Relaxed point defects in ZrLu2O5 (C2/c)

Each is one defect in a periodic cell, named by the atoms that it adds and removes. Nearby atoms may have rearranged, and its site needn't be the most stable one. Unless it was free, the lattice is the bulk crystal's, which may come from another functional.

One Lu vacancy (Lu23O60Zr12, net moment 1 μB), relaxed in r2SCAN:
95
Lattice="-3.1178 8.2097 -6.8713 -3.1178 -8.2097 -6.8713 -17.6471 0 -13.2268" pbc="T T T"
O -20.357 0.934 -23.217
Lu -18.51 -0.1 -21.952
O -20.134 3.756 -21.952
O -20.092 -1.697 -21.885
O -19.896 -4.485 -20.713
O -19.702 0.947 -20.441
O -16.012 1.783 -19.949
O -19.084 3.637 -19.23
O -19.071 -1.918 -19.126
O -18.335 -6.079 -18.798
O -15.737 -1.066 -18.553
Lu -17.242 -2.706 -18.469
Lu -19.818 -0.024 -18.451
Lu -17.321 2.737 -18.485
Lu -19.793 5.513 -18.464
O -17.922 -5.04 -18.088
O -18.005 0.838 -17.72
O -18.016 6.424 -17.744
O -15.417 -3.677 -17.175
O -15.371 1.811 -17.119
Zr -16.353 0.012 -16.767
Zr -16.392 5.448 -16.766
Zr -16.135 -5.562 -16.68
O -11.614 0.94 -16.647
O -17.433 3.696 -16.546
O -17.354 -1.85 -16.422
O -14.712 -0.844 -15.813
O -14.71 4.627 -15.841
O -14.603 -6.378 -15.737
Lu -9.732 0.039 -15.44
O -11.268 3.74 -15.253
O -11.291 -1.677 -15.23
Lu -12.787 -5.475 -15.084
Lu -15.412 -2.723 -15.109
Lu -12.883 -0.019 -15.124
Lu -15.373 2.714 -15.072
Lu -12.872 5.414 -15.137
O -16.937 1 -14.913
O -13.579 -3.568 -14.475
O -13.564 7.304 -14.417
O -13.571 1.867 -14.348
O -10.948 -4.567 -13.872
O -10.932 0.9 -13.851
Zr -6.495 -0.029 -13.813
O -16.611 -1.7 -13.573
O -7.469 1.688 -13.559
Zr -11.924 -2.737 -13.478
Zr -11.835 2.723 -13.452
Zr -11.91 8.181 -13.47
O -12.923 -0.92 -13.092
O -12.899 4.511 -13.091
O -10.303 -7.395 -12.466
O -10.268 -1.935 -12.506
O -10.218 3.538 -12.459
O -6.852 -1.004 -11.985
Lu -11.01 -5.472 -11.83
Lu -8.451 -2.754 -11.805
Lu -10.908 -0.011 -11.833
Lu -8.24 2.728 -11.827
Lu -10.946 5.442 -11.817
O -12.601 -3.768 -11.713
O -12.432 1.696 -11.626
Lu -14.014 0.047 -11.481
O -9.174 -4.65 -11.157
O -9.142 0.829 -11.137
O -9.239 6.383 -11.038
O -6.537 -3.652 -10.582
O -6.599 1.745 -10.553
O -12.272 -0.902 -10.326
Zr -7.511 -5.467 -10.188
Zr -7.517 0.021 -10.152
Zr -7.556 5.485 -10.168
O -8.517 -1.855 -9.793
O -8.471 3.656 -9.768
O -5.866 -6.306 -9.281
O -5.861 -0.852 -9.208
O -5.876 4.658 -9.222
Lu -4.052 -5.41 -8.557
Lu -6.539 2.721 -8.622
Lu -6.584 -2.737 -8.538
Lu -4.044 -0.053 -8.503
Lu -4.064 5.384 -8.545
O -8.155 1.001 -8.35
O -4.783 -3.541 -7.861
O -4.722 1.907 -7.876
O -4.82 7.288 -7.885
O -7.805 -1.841 -6.95
Zr -3.113 2.713 -6.857
Zr -3.104 -2.839 -6.794
O -4.069 -0.885 -6.488
O -4.064 4.565 -6.508
O -3.958 -3.59 -5.097
O -3.755 1.722 -5.107
Lu -5.342 -0.001 -4.947
O -3.441 -0.902 -3.685
